Relaxed structures from a DFT study of an adlayer of CN on Si-terminated MnP-type RhSi(011) (axes b < a < c)

They can include metastable forms and reference structures, such as a clean host or a free molecule. Learned potentials proposed many of the starting structures, and made any amorphous part.

A slab (CNRh48Si48), relaxed in rev-vdW-DF2 with the first 48 atoms held:
98
Lattice="13.2151 0 0 -5.5688 11.9845 0 0 0 25" pbc="T T F"
Si 12.645 1.027 6
Si 5.431 1.414 6
Si 7.949 4.023 6
Si 0.735 4.41 6
Si 3.253 7.019 6
Si 9.255 7.406 6
Si -1.443 10.016 6
Si 4.559 10.403 6
Rh 10.353 0.718 6.726
Rh 1.421 2.201 6.726
Rh 5.657 3.714 6.726
Rh 9.94 5.197 6.726
Rh 0.961 6.71 6.726
Rh 5.244 8.194 6.726
Rh -3.735 9.707 6.726
Rh 0.548 11.19 6.726
Rh 3.475 0.243 6.992
Rh 7.711 1.756 6.992
Rh -1.221 3.239 6.992
Rh 3.015 4.752 6.992
Rh 7.298 6.235 6.992
Rh -1.681 7.748 6.992
Rh 2.602 9.231 6.992
Rh 6.838 10.744 6.992
Si 3.701 2.543 7.718
Si 9.702 2.93 7.718
Si -0.995 5.539 7.718
Si 5.006 5.926 7.718
Si 7.524 8.535 7.718
Si 0.31 8.922 7.718
Si 2.828 11.531 7.718
Si -4.386 11.918 7.718
Si 0.161 2.173 8.795
Si 6.162 2.559 8.795
Si 8.68 5.169 8.795
Si 1.466 5.556 8.795
Si 3.984 8.165 8.795
Si -3.23 8.552 8.795
Si -0.712 11.161 8.795
Si 5.289 11.548 8.795
Rh 6.848 0.35 9.521
Rh 11.084 1.863 9.521
Rh 2.152 3.346 9.521
Rh 6.388 4.859 9.521
Rh -2.544 6.343 9.521
Rh 1.692 7.856 9.521
Rh 5.975 9.339 9.521
Rh -3.004 10.852 9.521
Rh 4.223 1.395 9.73
Rh 8.438 2.922 9.722
Rh -0.471 4.39 9.713
Rh 3.744 5.917 9.73
Rh 8.048 7.387 9.73
Rh -0.951 8.911 9.732
Rh 3.351 10.383 9.727
Rh 7.565 11.914 9.727
Si 9.129 0.719 10.478
Si 1.925 1.084 10.48
Si 4.427 3.704 10.48
Si 10.45 4.076 10.473
Si -0.269 6.696 10.485
Si 5.753 7.073 10.48
Si 8.251 9.701 10.476
Si 1.054 10.074 10.488
Si 5.623 0.467 11.669
Si 11.66 0.827 11.71
Si 0.918 3.47 11.657
Si 7.01 3.782 11.664
Si 9.446 6.447 11.675
Si 2.312 6.792 11.668
Si 4.74 9.444 11.659
Si -2.375 9.782 11.667
Rh 7.723 1.569 12.237
Rh -1.374 3.184 12.213
Rh 6.835 10.575 12.243
Rh 3.313 0.174 12.253
Rh 3.018 4.58 12.261
Rh 7.14 6.16 12.253
Rh -1.684 7.566 12.262
Rh 2.436 9.161 12.26
Rh 0.708 1.173 12.494
Rh 5.015 2.643 12.498
Rh 9.228 4.141 12.47
Rh 0.321 5.644 12.506
Rh 4.544 7.162 12.503
Rh 8.839 8.636 12.492
Rh -0.154 10.168 12.509
Rh 4.138 11.61 12.451
Si 2.706 2.347 13.04
Si 5.245 4.948 13.043
Si 0.542 7.947 13.047
Si 6.541 8.343 13.037
Si -4.156 10.946 13.03
Si -1.989 5.31 13.066
Si 1.851 11.35 13.07
Si 9.94 1.948 13.253
C 10.24 1.736 15.072
N 10.421 1.596 16.217

A slab (CNRh48Si48), relaxed in rev-vdW-DF2 with the first 48 atoms held:
98
Lattice="13.2151 0 0 -5.5688 11.9845 0 0 0 25" pbc="T T F"
Si 12.645 1.027 6
Si 5.431 1.414 6
Si 7.949 4.023 6
Si 0.735 4.41 6
Si 3.253 7.019 6
Si 9.255 7.406 6
Si -1.443 10.016 6
Si 4.559 10.403 6
Rh 10.353 0.718 6.726
Rh 1.421 2.201 6.726
Rh 5.657 3.714 6.726
Rh 9.94 5.197 6.726
Rh 0.961 6.71 6.726
Rh 5.244 8.194 6.726
Rh -3.735 9.707 6.726
Rh 0.548 11.19 6.726
Rh 3.475 0.243 6.992
Rh 7.711 1.756 6.992
Rh -1.221 3.239 6.992
Rh 3.015 4.752 6.992
Rh 7.298 6.235 6.992
Rh -1.681 7.748 6.992
Rh 2.602 9.231 6.992
Rh 6.838 10.744 6.992
Si 3.701 2.543 7.718
Si 9.702 2.93 7.718
Si -0.995 5.539 7.718
Si 5.006 5.926 7.718
Si 7.524 8.535 7.718
Si 0.31 8.922 7.718
Si 2.828 11.531 7.718
Si -4.386 11.918 7.718
Si 0.161 2.173 8.795
Si 6.162 2.559 8.795
Si 8.68 5.169 8.795
Si 1.466 5.556 8.795
Si 3.984 8.165 8.795
Si -3.23 8.552 8.795
Si -0.712 11.161 8.795
Si 5.289 11.548 8.795
Rh 6.848 0.35 9.521
Rh 11.084 1.863 9.521
Rh 2.152 3.346 9.521
Rh 6.388 4.859 9.521
Rh -2.544 6.343 9.521
Rh 1.692 7.856 9.521
Rh 5.975 9.339 9.521
Rh -3.004 10.852 9.521
Rh 4.226 1.398 9.736
Rh 8.441 2.918 9.733
Rh -0.471 4.396 9.736
Rh 3.753 5.918 9.741
Rh 8.042 7.39 9.736
Rh -0.955 8.909 9.734
Rh 3.354 10.386 9.706
Rh 7.57 11.907 9.739
Si 9.121 0.708 10.49
Si 1.934 1.081 10.484
Si 4.437 3.701 10.488
Si 10.445 4.086 10.485
Si -0.295 6.712 10.498
Si 5.73 7.084 10.52
Si 8.257 9.694 10.493
Si 1.042 10.087 10.465
Si 2.306 6.774 11.583
Si 4.78 9.481 11.64
Si 5.63 0.462 11.676
Si 11.715 0.809 11.669
Si 0.928 3.461 11.659
Si 7.007 3.804 11.666
Si 9.451 6.485 11.671
Si -2.358 9.774 11.681
Rh 3.025 4.579 12.25
Rh 2.487 9.18 12.152
Rh 3.333 0.171 12.266
Rh 7.714 1.59 12.277
Rh -1.377 3.184 12.273
Rh 7.101 6.201 12.256
Rh -1.652 7.573 12.337
Rh 6.846 10.579 12.288
Rh 0.729 1.174 12.506
Rh 5.023 2.651 12.515
Rh 9.229 4.187 12.503
Rh 0.34 5.644 12.469
Rh 8.842 8.645 12.523
Rh -0.123 10.126 12.504
Rh 4.149 11.643 12.512
Rh 4.468 7.186 12.812
Si 9.94 1.971 13.037
Si -4.132 10.949 13.047
Si 2.722 2.352 13.055
Si 5.245 4.955 13.085
Si -1.974 5.353 13.056
Si 6.543 8.359 13.09
Si 1.84 11.331 13.066
Si 0.618 7.926 13.221
C 3.077 7.584 14.184
N 1.96 7.811 14.574

A slab (CNRh48Si48), relaxed in rev-vdW-DF2 with the first 48 atoms held:
98
Lattice="13.2151 0 0 -5.5688 11.9845 0 0 0 25" pbc="T T F"
Si 12.645 1.027 6
Si 5.431 1.414 6
Si 7.949 4.023 6
Si 0.735 4.41 6
Si 3.253 7.019 6
Si 9.255 7.406 6
Si -1.443 10.016 6
Si 4.559 10.403 6
Rh 10.353 0.718 6.726
Rh 1.421 2.201 6.726
Rh 5.657 3.714 6.726
Rh 9.94 5.197 6.726
Rh 0.961 6.71 6.726
Rh 5.244 8.194 6.726
Rh -3.735 9.707 6.726
Rh 0.548 11.19 6.726
Rh 3.475 0.243 6.992
Rh 7.711 1.756 6.992
Rh -1.221 3.239 6.992
Rh 3.015 4.752 6.992
Rh 7.298 6.235 6.992
Rh -1.681 7.748 6.992
Rh 2.602 9.231 6.992
Rh 6.838 10.744 6.992
Si 3.701 2.543 7.718
Si 9.702 2.93 7.718
Si -0.995 5.539 7.718
Si 5.006 5.926 7.718
Si 7.524 8.535 7.718
Si 0.31 8.922 7.718
Si 2.828 11.531 7.718
Si -4.386 11.918 7.718
Si 0.161 2.173 8.795
Si 6.162 2.559 8.795
Si 8.68 5.169 8.795
Si 1.466 5.556 8.795
Si 3.984 8.165 8.795
Si -3.23 8.552 8.795
Si -0.712 11.161 8.795
Si 5.289 11.548 8.795
Rh 6.848 0.35 9.521
Rh 11.084 1.863 9.521
Rh 2.152 3.346 9.521
Rh 6.388 4.859 9.521
Rh -2.544 6.343 9.521
Rh 1.692 7.856 9.521
Rh 5.975 9.339 9.521
Rh -3.004 10.852 9.521
Rh 4.223 1.394 9.727
Rh 8.439 2.925 9.727
Rh -0.472 4.391 9.73
Rh 3.742 5.917 9.722
Rh 8.048 7.387 9.713
Rh -0.952 8.913 9.73
Rh 3.352 10.383 9.73
Rh 7.569 11.907 9.731
Si 9.124 0.712 10.476
Si 1.928 1.086 10.488
Si 4.433 3.713 10.479
Si 10.445 4.08 10.479
Si -0.269 6.701 10.48
Si 5.755 7.071 10.471
Si 8.251 9.692 10.485
Si 1.056 10.07 10.48
Si 5.613 0.459 11.661
Si 11.713 0.794 11.667
Si 0.929 3.465 11.669
Si 6.967 3.821 11.708
Si 9.437 6.466 11.658
Si 2.314 6.779 11.663
Si 4.749 9.446 11.674
Si -2.383 9.788 11.667
Rh 7.709 1.587 12.244
Rh 3.03 4.568 12.24
Rh 7.143 6.177 12.214
Rh 3.31 0.173 12.261
Rh -1.381 3.17 12.253
Rh -1.679 7.576 12.26
Rh 2.444 9.157 12.253
Rh 6.836 10.563 12.262
Rh 0.72 1.179 12.509
Rh 5.014 2.629 12.457
Rh 9.229 4.168 12.493
Rh 0.32 5.639 12.499
Rh 4.533 7.139 12.468
Rh 8.841 8.64 12.507
Rh -0.152 10.159 12.503
Rh 4.144 11.632 12.493
Si 9.934 1.958 13.031
Si -1.989 5.343 13.039
Si 0.549 7.945 13.042
Si -4.154 10.944 13.047
Si 1.845 11.339 13.037
Si 2.725 2.362 13.066
Si 6.531 8.308 13.059
Si 5.241 4.949 13.256
N 5.483 4.799 14.992
C 5.643 4.692 16.16

A slab (CNRh48Si48), relaxed in rev-vdW-DF2 with the first 48 atoms held:
98
Lattice="13.2151 0 0 -5.5688 11.9845 0 0 0 25" pbc="T T F"
Si 12.645 1.027 6
Si 5.431 1.414 6
Si 7.949 4.023 6
Si 0.735 4.41 6
Si 3.253 7.019 6
Si 9.255 7.406 6
Si -1.443 10.016 6
Si 4.559 10.403 6
Rh 10.353 0.718 6.726
Rh 1.421 2.201 6.726
Rh 5.657 3.714 6.726
Rh 9.94 5.197 6.726
Rh 0.961 6.71 6.726
Rh 5.244 8.194 6.726
Rh -3.735 9.707 6.726
Rh 0.548 11.19 6.726
Rh 3.475 0.243 6.992
Rh 7.711 1.756 6.992
Rh -1.221 3.239 6.992
Rh 3.015 4.752 6.992
Rh 7.298 6.235 6.992
Rh -1.681 7.748 6.992
Rh 2.602 9.231 6.992
Rh 6.838 10.744 6.992
Si 3.701 2.543 7.718
Si 9.702 2.93 7.718
Si -0.995 5.539 7.718
Si 5.006 5.926 7.718
Si 7.524 8.535 7.718
Si 0.31 8.922 7.718
Si 2.828 11.531 7.718
Si -4.386 11.918 7.718
Si 0.161 2.173 8.795
Si 6.162 2.559 8.795
Si 8.68 5.169 8.795
Si 1.466 5.556 8.795
Si 3.984 8.165 8.795
Si -3.23 8.552 8.795
Si -0.712 11.161 8.795
Si 5.289 11.548 8.795
Rh 6.848 0.35 9.521
Rh 11.084 1.863 9.521
Rh 2.152 3.346 9.521
Rh 6.388 4.859 9.521
Rh -2.544 6.343 9.521
Rh 1.692 7.856 9.521
Rh 5.975 9.339 9.521
Rh -3.004 10.852 9.521
Rh 8.44 2.919 9.724
Rh -0.474 4.389 9.732
Rh 3.747 5.925 9.72
Rh 8.043 7.384 9.728
Rh -0.952 8.913 9.731
Rh 3.349 10.383 9.731
Rh 7.571 11.908 9.732
Rh 4.246 1.423 9.786
Si 9.127 0.707 10.478
Si 1.932 1.078 10.503
Si 4.438 3.735 10.479
Si 10.443 4.08 10.477
Si -0.269 6.698 10.475
Si 5.753 7.072 10.491
Si 8.25 9.694 10.481
Si 1.057 10.061 10.479
Si 5.6 0.399 11.657
Si 11.706 0.792 11.663
Si 0.92 3.449 11.662
Si 6.963 3.812 11.65
Si 9.425 6.454 11.662
Si 2.314 6.763 11.657
Si 4.744 9.442 11.667
Si -2.392 9.785 11.666
Rh 7.699 1.565 12.238
Rh 3.038 4.551 12.232
Rh 3.292 0.148 12.304
Rh -1.391 3.166 12.256
Rh 7.125 6.161 12.264
Rh -1.683 7.566 12.254
Rh 2.441 9.142 12.254
Rh 6.833 10.564 12.262
Rh 0.707 1.169 12.515
Rh 5.016 2.542 12.507
Rh 9.214 4.159 12.485
Rh 0.317 5.62 12.49
Rh 4.524 7.151 12.504
Rh 8.831 8.626 12.496
Rh -0.159 10.135 12.505
Rh 4.14 11.624 12.499
Si 9.924 1.951 13.024
Si -1.997 5.336 13.034
Si 0.548 7.921 13.039
Si 1.849 11.309 13.041
Si 2.693 2.353 13.082
Si 6.529 8.325 13.056
Si -4.161 10.927 13.059
Si 5.231 5.001 13.249
C 5.485 3.153 14.339
N 5.604 4.203 14.937

A slab (CNRh48Si48), relaxed in rev-vdW-DF2 with the first 48 atoms held:
98
Lattice="13.2151 0 0 -5.5688 11.9845 0 0 0 25" pbc="T T F"
Si 12.645 1.027 6
Si 5.431 1.414 6
Si 7.949 4.023 6
Si 0.735 4.41 6
Si 3.253 7.019 6
Si 9.255 7.406 6
Si -1.443 10.016 6
Si 4.559 10.403 6
Rh 10.353 0.718 6.726
Rh 1.421 2.201 6.726
Rh 5.657 3.714 6.726
Rh 9.94 5.197 6.726
Rh 0.961 6.71 6.726
Rh 5.244 8.194 6.726
Rh -3.735 9.707 6.726
Rh 0.548 11.19 6.726
Rh 3.475 0.243 6.992
Rh 7.711 1.756 6.992
Rh -1.221 3.239 6.992
Rh 3.015 4.752 6.992
Rh 7.298 6.235 6.992
Rh -1.681 7.748 6.992
Rh 2.602 9.231 6.992
Rh 6.838 10.744 6.992
Si 3.701 2.543 7.718
Si 9.702 2.93 7.718
Si -0.995 5.539 7.718
Si 5.006 5.926 7.718
Si 7.524 8.535 7.718
Si 0.31 8.922 7.718
Si 2.828 11.531 7.718
Si -4.386 11.918 7.718
Si 0.161 2.173 8.795
Si 6.162 2.559 8.795
Si 8.68 5.169 8.795
Si 1.466 5.556 8.795
Si 3.984 8.165 8.795
Si -3.23 8.552 8.795
Si -0.712 11.161 8.795
Si 5.289 11.548 8.795
Rh 6.848 0.35 9.521
Rh 11.084 1.863 9.521
Rh 2.152 3.346 9.521
Rh 6.388 4.859 9.521
Rh -2.544 6.343 9.521
Rh 1.692 7.856 9.521
Rh 5.975 9.339 9.521
Rh -3.004 10.852 9.521
Rh 4.223 1.397 9.737
Rh 8.445 2.924 9.736
Rh -0.473 4.389 9.729
Rh 3.747 5.915 9.733
Rh 8.052 7.393 9.737
Rh 3.353 10.382 9.731
Rh 7.571 11.909 9.734
Rh -0.954 8.901 9.785
Si 9.129 0.709 10.486
Si 1.934 1.083 10.492
Si 4.426 3.706 10.486
Si 10.467 4.069 10.482
Si -0.267 6.69 10.479
Si 5.755 7.076 10.479
Si 8.255 9.701 10.479
Si 1.076 10.072 10.475
Si 9.462 6.414 11.627
Si -2.375 9.831 11.645
Si 5.626 0.479 11.668
Si 11.719 0.793 11.668
Si 0.919 3.469 11.663
Si 7.008 3.79 11.663
Si 2.321 6.79 11.657
Si 4.762 9.455 11.663
Rh 3.332 0.181 12.288
Rh 7.723 1.585 12.275
Rh -1.372 3.145 12.288
Rh 3.009 4.59 12.266
Rh 7.153 6.161 12.251
Rh 2.465 9.156 12.268
Rh 6.857 10.565 12.267
Rh -1.745 7.62 12.384
Rh 0.732 1.169 12.514
Rh 5.016 2.652 12.508
Rh 9.248 4.154 12.47
Rh 0.28 5.646 12.485
Rh 4.554 7.163 12.501
Rh 8.854 8.631 12.499
Rh -0.138 10.149 12.479
Rh 4.154 11.625 12.503
Si 5.25 4.954 13.045
Si 6.555 8.331 13.044
Si 1.848 11.335 13.033
Si 9.95 1.938 13.058
Si 2.714 2.36 13.052
Si 0.602 7.936 13.053
Si -4.142 10.946 13.055
Si -1.981 5.228 13.248
C -2.263 7.098 14.183
N -2.408 6.175 14.946

A slab (C4N4Rh48Si48), relaxed in rev-vdW-DF2 with the first 48 atoms held:
104
Lattice="13.2151 0 0 -5.5688 11.9845 0 0 0 25" pbc="T T F"
Si 12.645 1.027 6
Si 5.431 1.414 6
Si 7.949 4.023 6
Si 0.735 4.41 6
Si 3.253 7.019 6
Si 9.255 7.406 6
Si -1.443 10.016 6
Si 4.559 10.403 6
Rh 10.353 0.718 6.726
Rh 1.421 2.201 6.726
Rh 5.657 3.714 6.726
Rh 9.94 5.197 6.726
Rh 0.961 6.71 6.726
Rh 5.244 8.194 6.726
Rh -3.735 9.707 6.726
Rh 0.548 11.19 6.726
Rh 3.475 0.243 6.992
Rh 7.711 1.756 6.992
Rh -1.221 3.239 6.992
Rh 3.015 4.752 6.992
Rh 7.298 6.235 6.992
Rh -1.681 7.748 6.992
Rh 2.602 9.231 6.992
Rh 6.838 10.744 6.992
Si 3.701 2.543 7.718
Si 9.702 2.93 7.718
Si -0.995 5.539 7.718
Si 5.006 5.926 7.718
Si 7.524 8.535 7.718
Si 0.31 8.922 7.718
Si 2.828 11.531 7.718
Si -4.386 11.918 7.718
Si 0.161 2.173 8.795
Si 6.162 2.559 8.795
Si 8.68 5.169 8.795
Si 1.466 5.556 8.795
Si 3.984 8.165 8.795
Si -3.23 8.552 8.795
Si -0.712 11.161 8.795
Si 5.289 11.548 8.795
Rh 6.848 0.35 9.521
Rh 11.084 1.863 9.521
Rh 2.152 3.346 9.521
Rh 6.388 4.859 9.521
Rh -2.544 6.343 9.521
Rh 1.692 7.856 9.521
Rh 5.975 9.339 9.521
Rh -3.004 10.852 9.521
Rh 4.228 1.394 9.714
Rh 8.434 2.93 9.72
Rh -0.466 4.393 9.717
Rh 3.753 5.925 9.748
Rh 8.049 7.389 9.72
Rh -0.957 8.916 9.733
Rh 3.355 10.382 9.726
Rh 7.563 11.915 9.729
Si 9.12 0.729 10.474
Si 1.93 1.081 10.473
Si 4.423 3.708 10.494
Si 10.447 4.077 10.472
Si -0.307 6.709 10.489
Si 5.742 7.08 10.492
Si 8.254 9.709 10.482
Si 1.039 10.082 10.468
Si 2.276 6.73 11.572
Si 4.772 9.45 11.649
Si 5.615 0.447 11.668
Si 11.655 0.815 11.72
Si 0.93 3.447 11.672
Si 6.941 3.812 11.713
Si 9.43 6.447 11.672
Si -2.419 9.791 11.728
Rh 3.317 0.172 12.201
Rh 7.707 1.573 12.225
Rh -1.383 3.184 12.208
Rh 7.09 6.194 12.208
Rh 2.456 9.145 12.172
Rh 6.836 10.553 12.244
Rh 3.019 4.545 12.263
Rh -1.685 7.553 12.306
Rh 4.123 11.607 12.438
Rh 0.697 1.141 12.459
Rh 5.001 2.616 12.46
Rh 9.197 4.146 12.455
Rh 0.315 5.637 12.461
Rh 8.824 8.617 12.453
Rh -0.146 10.122 12.488
Rh 4.45 7.145 12.698
Si 2.701 2.31 13.088
Si -2.006 5.305 13.067
Si 6.546 8.331 13.102
Si 1.827 11.345 13.074
Si 9.92 1.953 13.241
Si 0.567 7.913 13.207
Si 5.249 4.931 13.306
Si -4.156 10.938 13.252
C 3.105 7.593 14.086
N 1.998 7.898 14.458
C 10.219 1.739 15.05
C 5.582 4.653 15.101
C -3.829 10.734 15.057
N 10.421 1.582 16.189
N 5.795 4.45 16.23
N -3.599 10.577 16.191

A slab (C4N4Rh48Si48), relaxed in rev-vdW-DF2 with the first 48 atoms held:
104
Lattice="13.2151 0 0 -5.5688 11.9845 0 0 0 25" pbc="T T F"
Si 12.645 1.027 6
Si 5.431 1.414 6
Si 7.949 4.023 6
Si 0.735 4.41 6
Si 3.253 7.019 6
Si 9.255 7.406 6
Si -1.443 10.016 6
Si 4.559 10.403 6
Rh 10.353 0.718 6.726
Rh 1.421 2.201 6.726
Rh 5.657 3.714 6.726
Rh 9.94 5.197 6.726
Rh 0.961 6.71 6.726
Rh 5.244 8.194 6.726
Rh -3.735 9.707 6.726
Rh 0.548 11.19 6.726
Rh 3.475 0.243 6.992
Rh 7.711 1.756 6.992
Rh -1.221 3.239 6.992
Rh 3.015 4.752 6.992
Rh 7.298 6.235 6.992
Rh -1.681 7.748 6.992
Rh 2.602 9.231 6.992
Rh 6.838 10.744 6.992
Si 3.701 2.543 7.718
Si 9.702 2.93 7.718
Si -0.995 5.539 7.718
Si 5.006 5.926 7.718
Si 7.524 8.535 7.718
Si 0.31 8.922 7.718
Si 2.828 11.531 7.718
Si -4.386 11.918 7.718
Si 0.161 2.173 8.795
Si 6.162 2.559 8.795
Si 8.68 5.169 8.795
Si 1.466 5.556 8.795
Si 3.984 8.165 8.795
Si -3.23 8.552 8.795
Si -0.712 11.161 8.795
Si 5.289 11.548 8.795
Rh 6.848 0.35 9.521
Rh 11.084 1.863 9.521
Rh 2.152 3.346 9.521
Rh 6.388 4.859 9.521
Rh -2.544 6.343 9.521
Rh 1.692 7.856 9.521
Rh 5.975 9.339 9.521
Rh -3.004 10.852 9.521
Rh 8.435 2.921 9.718
Rh -0.468 4.391 9.716
Rh 3.754 5.929 9.739
Rh 8.044 7.386 9.735
Rh -0.958 8.914 9.733
Rh 3.355 10.385 9.707
Rh 7.566 11.916 9.728
Rh 4.253 1.425 9.776
Si 9.122 0.721 10.479
Si 1.934 1.074 10.487
Si 4.432 3.732 10.485
Si 10.444 4.076 10.468
Si -0.301 6.706 10.486
Si 5.736 7.079 10.519
Si 8.254 9.708 10.479
Si 1.04 10.076 10.462
Si 2.287 6.727 11.581
Si 4.767 9.439 11.648
Si 5.603 0.375 11.669
Si 11.648 0.808 11.715
Si 0.921 3.427 11.666
Si 6.942 3.796 11.654
Si 9.418 6.43 11.676
Si -2.427 9.774 11.73
Rh 2.461 9.142 12.137
Rh 3.294 0.14 12.232
Rh 7.696 1.543 12.223
Rh -1.394 3.175 12.206
Rh 3.035 4.528 12.238
Rh 6.836 10.552 12.237
Rh 7.065 6.174 12.252
Rh -1.684 7.534 12.301
Rh 9.184 4.133 12.447
Rh 0.32 5.614 12.448
Rh 8.812 8.595 12.447
Rh 4.122 11.594 12.444
Rh 0.684 1.128 12.467
Rh 5.007 2.521 12.498
Rh -0.155 10.084 12.488
Rh 4.437 7.165 12.782
Si 2.675 2.297 13.095
Si -2.007 5.294 13.062
Si 6.537 8.349 13.105
Si 1.834 11.295 13.075
Si 9.911 1.942 13.232
Si 0.586 7.884 13.214
Si 5.226 4.993 13.299
Si -4.166 10.915 13.257
C 3.052 7.574 14.147
C 5.497 3.115 14.324
N 1.937 7.798 14.544
N 5.617 4.153 14.941
C 10.181 1.758 15.051
C -3.862 10.681 15.065
N 10.34 1.634 16.201
N -3.644 10.511 16.199

A slab (C4N4Rh48Si48), relaxed in rev-vdW-DF2 with the first 48 atoms held:
104
Lattice="13.2151 0 0 -5.5688 11.9845 0 0 0 25" pbc="T T F"
Si 12.645 1.027 6
Si 5.431 1.414 6
Si 7.949 4.023 6
Si 0.735 4.41 6
Si 3.253 7.019 6
Si 9.255 7.406 6
Si -1.443 10.016 6
Si 4.559 10.403 6
Rh 10.353 0.718 6.726
Rh 1.421 2.201 6.726
Rh 5.657 3.714 6.726
Rh 9.94 5.197 6.726
Rh 0.961 6.71 6.726
Rh 5.244 8.194 6.726
Rh -3.735 9.707 6.726
Rh 0.548 11.19 6.726
Rh 3.475 0.243 6.992
Rh 7.711 1.756 6.992
Rh -1.221 3.239 6.992
Rh 3.015 4.752 6.992
Rh 7.298 6.235 6.992
Rh -1.681 7.748 6.992
Rh 2.602 9.231 6.992
Rh 6.838 10.744 6.992
Si 3.701 2.543 7.718
Si 9.702 2.93 7.718
Si -0.995 5.539 7.718
Si 5.006 5.926 7.718
Si 7.524 8.535 7.718
Si 0.31 8.922 7.718
Si 2.828 11.531 7.718
Si -4.386 11.918 7.718
Si 0.161 2.173 8.795
Si 6.162 2.559 8.795
Si 8.68 5.169 8.795
Si 1.466 5.556 8.795
Si 3.984 8.165 8.795
Si -3.23 8.552 8.795
Si -0.712 11.161 8.795
Si 5.289 11.548 8.795
Rh 6.848 0.35 9.521
Rh 11.084 1.863 9.521
Rh 2.152 3.346 9.521
Rh 6.388 4.859 9.521
Rh -2.544 6.343 9.521
Rh 1.692 7.856 9.521
Rh 5.975 9.339 9.521
Rh -3.004 10.852 9.521
Rh 4.229 1.402 9.735
Rh 8.45 2.927 9.748
Rh -0.472 4.393 9.718
Rh -0.951 8.914 9.732
Rh 3.355 10.382 9.707
Rh 7.563 11.915 9.725
Rh 3.759 5.952 9.789
Rh 8.051 7.39 9.751
Si 9.123 0.708 10.495
Si 1.926 1.083 10.478
Si 4.38 3.717 10.496
Si 10.437 4.084 10.491
Si -0.27 6.706 10.483
Si 5.758 7.107 10.484
Si 8.239 9.714 10.479
Si 1.063 10.071 10.477
Si 6.969 3.732 11.564
Si 5.633 0.441 11.677
Si 11.64 0.819 11.711
Si 0.905 3.448 11.656
Si 9.464 6.461 11.651
Si 2.23 6.778 11.712
Si 4.771 9.409 11.654
Si -2.375 9.778 11.674
Rh -1.432 3.197 12.21
Rh 7.146 6.172 12.216
Rh 2.448 9.149 12.199
Rh 3.312 0.174 12.252
Rh 7.718 1.546 12.261
Rh 2.989 4.539 12.328
Rh -1.683 7.547 12.257
Rh 6.836 10.573 12.25
Rh 0.685 1.163 12.482
Rh 5.011 2.632 12.465
Rh 0.294 5.61 12.459
Rh 4.464 7.069 12.523
Rh 8.848 8.632 12.477
Rh -0.159 10.124 12.473
Rh 4.136 11.588 12.456
Rh 9.138 4.148 12.675
Si -4.161 10.945 13.035
Si 2.684 2.329 13.057
Si -1.983 5.324 13.105
Si 1.847 11.296 13.083
Si 5.228 4.892 13.198
Si 6.596 8.381 13.211
Si 9.941 1.931 13.294
Si 0.537 7.931 13.258
C 7.807 4.66 14.05
C 4.892 7.721 14.335
N 6.694 5.027 14.372
N 5.794 8.276 14.924
C 10.267 1.676 15.095
C 0.891 7.726 15.062
N 10.484 1.493 16.227
N 1.127 7.587 16.197

A slab (C8N8Rh48Si48), relaxed in rev-vdW-DF2 with the first 48 atoms held:
112
Lattice="13.2151 0 0 -5.5688 11.9845 0 0 0 25" pbc="T T F"
Si 12.645 1.027 6
Si 5.431 1.414 6
Si 7.949 4.023 6
Si 0.735 4.41 6
Si 3.253 7.019 6
Si 9.255 7.406 6
Si -1.443 10.016 6
Si 4.559 10.403 6
Rh 10.353 0.718 6.726
Rh 1.421 2.201 6.726
Rh 5.657 3.714 6.726
Rh 9.94 5.197 6.726
Rh 0.961 6.71 6.726
Rh 5.244 8.194 6.726
Rh -3.735 9.707 6.726
Rh 0.548 11.19 6.726
Rh 3.475 0.243 6.992
Rh 7.711 1.756 6.992
Rh -1.221 3.239 6.992
Rh 3.015 4.752 6.992
Rh 7.298 6.235 6.992
Rh -1.681 7.748 6.992
Rh 2.602 9.231 6.992
Rh 6.838 10.744 6.992
Si 3.701 2.543 7.718
Si 9.702 2.93 7.718
Si -0.995 5.539 7.718
Si 5.006 5.926 7.718
Si 7.524 8.535 7.718
Si 0.31 8.922 7.718
Si 2.828 11.531 7.718
Si -4.386 11.918 7.718
Si 0.161 2.173 8.795
Si 6.162 2.559 8.795
Si 8.68 5.169 8.795
Si 1.466 5.556 8.795
Si 3.984 8.165 8.795
Si -3.23 8.552 8.795
Si -0.712 11.161 8.795
Si 5.289 11.548 8.795
Rh 6.848 0.35 9.521
Rh 11.084 1.863 9.521
Rh 2.152 3.346 9.521
Rh 6.388 4.859 9.521
Rh -2.544 6.343 9.521
Rh 1.692 7.856 9.521
Rh 5.975 9.339 9.521
Rh -3.004 10.852 9.521
Rh 4.232 1.4 9.717
Rh 8.44 2.936 9.718
Rh -0.453 4.413 9.772
Rh 3.755 5.943 9.769
Rh 8.085 7.423 9.766
Rh -0.933 8.954 9.755
Rh 3.376 10.409 9.769
Rh 7.582 11.944 9.772
Si 9.116 0.729 10.481
Si 1.952 1.085 10.487
Si 4.409 3.711 10.5
Si 10.466 4.056 10.5
Si -0.284 6.722 10.481
Si 5.781 7.068 10.476
Si 8.24 9.719 10.5
Si 1.077 10.078 10.505
Si 5.612 0.365 11.65
Si 11.578 0.71 11.646
Si 0.903 3.314 11.649
Si 2.184 6.699 11.647
Si 4.717 9.29 11.643
Si -2.492 9.73 11.643
Si 6.917 3.749 11.709
Si 9.446 6.326 11.702
Rh 3.243 0.13 12.218
Rh 7.712 1.509 12.212
Rh 2.966 4.458 12.248
Rh 7.082 6.115 12.192
Rh -1.7 7.494 12.193
Rh 2.343 9.071 12.228
Rh 6.801 10.44 12.233
Rh 11.749 3.062 12.255
Rh 4.992 2.528 12.432
Rh 9.155 4.085 12.438
Rh 0.558 1.049 12.504
Rh 0.248 5.437 12.481
Rh 4.386 7.009 12.476
Rh 8.821 8.47 12.528
Rh -0.301 10.069 12.529
Rh 4.104 11.425 12.496
Si 0.463 7.926 13.243
Si 6.556 8.248 13.249
Si -4.2 10.931 13.248
Si 1.847 11.304 13.24
Si 9.861 1.967 13.273
Si 2.77 2.291 13.265
Si 5.207 4.857 13.267
Si -2.043 5.253 13.273
C 10.161 0.08 14.296
C 0.936 1.772 14.3
C 0.716 6.067 14.291
C 4.76 7.69 14.288
C -3.909 9.1 14.346
C 0.085 10.753 14.351
N 10.262 1.113 14.918
N 1.835 2.298 14.915
N 0.844 7.106 14.9
N 5.645 8.243 14.902
N -3.809 10.16 14.925
N 1.003 11.292 14.929
C 5.483 4.601 15.071
C -2.393 5.502 15.066
N 5.665 4.382 16.203
N 10.558 5.684 16.188
